Relaxed structures: In0.5625Ga0.4375As/In0.6875Ga0.3125P on InP(001)

Each layer is strained to the substrate's lattice, and an alloy is one quasirandom cell.

A superlattice of the two layers (As24Ga17In31P24), relaxed in r2SCAN:
96
Lattice="8.3226 0 0 0 8.3226 0 0 0 34.5066" pbc="T T T"
In 8.308 4.168 0.749
Ga 4.172 4.171 0.806
In 4.173 8.309 0.88
In 8.306 8.307 0.86
As 2.159 4.234 2.212
As 6.162 4.157 2.274
As 2.073 8.233 2.41
As 6.245 0.007 2.469
Ga 6.229 2.145 3.738
Ga 2.093 6.169 3.717
Ga 6.229 6.181 3.715
In 2.091 2.138 3.779
As 4.165 6.144 5.086
As 8.319 6.133 5.067
As 4.28 2.177 5.213
As 8.204 2.184 5.194
Ga 4.2 4.202 6.586
Ga 8.283 4.2 6.581
In 4.2 8.282 6.604
In 8.278 8.281 6.606
As 2.081 4.169 7.881
As 6.242 4.269 8.003
As 2.088 0.009 8.106
As 6.229 8.219 8.227
In 2.104 2.164 9.568
In 6.228 2.152 9.574
In 2.102 6.176 9.561
Ga 6.232 6.173 9.56
As 4.276 6.116 11.05
As 8.218 6.19 10.977
As 0.006 2.118 11.106
As 4.166 2.215 11.179
In 4.205 8.287 12.53
In 8.276 8.274 12.543
Ga 4.209 4.21 12.611
In 8.286 4.201 12.659
As 2.203 4.285 14.038
As 2.084 8.203 14.03
As 6.233 0 14.166
As 6.126 4.169 14.17
In 2.119 2.07 15.454
Ga 6.195 2.069 15.526
Ga 2.126 6.26 15.501
Ga 6.202 6.26 15.527
As 0.009 6.24 16.805
As 8.24 2.086 16.866
As 4.157 6.35 16.933
As 4.235 1.974 16.991
In 4.17 4.175 18.402
In 8.313 4.178 18.401
Ga 4.175 8.313 18.439
In 8.315 8.31 18.417
P 2.194 0.004 19.793
P 2.081 4.158 19.837
P 6.133 8.317 19.809
P 6.242 4.163 19.851
In 2.121 2.083 21.301
In 6.203 2.082 21.303
In 2.124 6.24 21.288
In 6.205 6.239 21.283
P 0.001 2.072 22.719
P 8.315 6.252 22.681
P 4.161 2.189 22.839
P 4.177 6.138 22.803
Ga 4.178 4.185 24.182
In 8.302 4.182 24.164
In 4.18 8.307 24.161
In 8.3 8.304 24.158
P 2.187 4.262 25.512
P 6.239 0.001 25.643
P 6.133 4.162 25.591
P 2.079 8.222 25.564
In 2.111 2.084 26.873
Ga 6.203 2.076 26.885
Ga 2.117 6.244 26.861
Ga 6.209 6.246 26.872
P 0.002 6.225 28.074
P 8.218 2.093 28.154
P 4.163 6.332 28.182
P 4.258 1.984 28.261
In 4.18 4.178 29.586
In 8.302 4.18 29.587
Ga 4.182 8.302 29.569
In 8.305 8.3 29.574
P 2.2 8.32 30.922
P 2.082 4.157 31.011
P 6.239 4.167 31.049
P 6.125 8.305 30.958
In 2.126 2.061 32.447
In 2.129 6.255 32.443
In 6.198 2.058 32.459
In 6.2 6.255 32.462
P 0 6.28 33.842
P 0.004 2.035 33.861
P 4.158 2.16 34.001
P 4.169 6.158 33.984
